Relaxed structures: P63mc ZnO(10-10) on Pmc21 AlInN2(010) [wurtzite (10-10)]

1 cell of ZnO(10-10) on 1 of AlInN2(010), with [1-210] along [100]; the film is strained by +3.2% and +1.7% in the plane and −2.6% along its normal. The learned potential PET-MAD placed the film on the substrate, for up to three pairs of terminations. DFT then relaxed up to 6 Å on each side of the interface, with the rest of the substrate held and the rest of the film rigid, and the same atoms of each slab alone.

The strained slab of P63mc ZnO(10-10) alone (16 O and 16 Zn atoms), relaxed in r2SCAN+rVV10:
32
Lattice="3.288 0 0 0 5.3682 0 0 0 33.6" pbc="T T F"
O 0 3.312 6.907
Zn 3.285 5.141 7.186
Zn 1.644 2.632 7.609
O 1.642 0.637 7.7
O 1.645 3.324 9.563
Zn 1.644 5.298 9.615
O 0 0.647 10.418
Zn 0.001 2.649 10.406
O 0.002 3.317 12.282
Zn 0.002 5.319 12.271
O 1.646 0.633 13.141
Zn 1.646 2.635 13.151
O 1.646 3.317 15.01
Zn 1.646 5.319 14.998
O 0.003 0.633 15.868
Zn 0.002 2.635 15.879
O 0.002 3.317 17.737
Zn 0.002 5.319 17.725
O 1.646 0.633 18.595
Zn 1.646 2.635 18.606
O 1.646 3.317 20.464
Zn 1.646 5.319 20.453
O 0.003 0.633 21.323
Zn 0.002 2.635 21.333
O 0.001 3.329 23.186
Zn 0.002 5.332 23.197
O 1.647 0.637 24.038
Zn 1.645 2.612 23.989
O 1.646 3.316 25.906
Zn 1.646 5.312 25.992
Zn 0.001 2.453 26.419
O 0.002 0.623 26.693
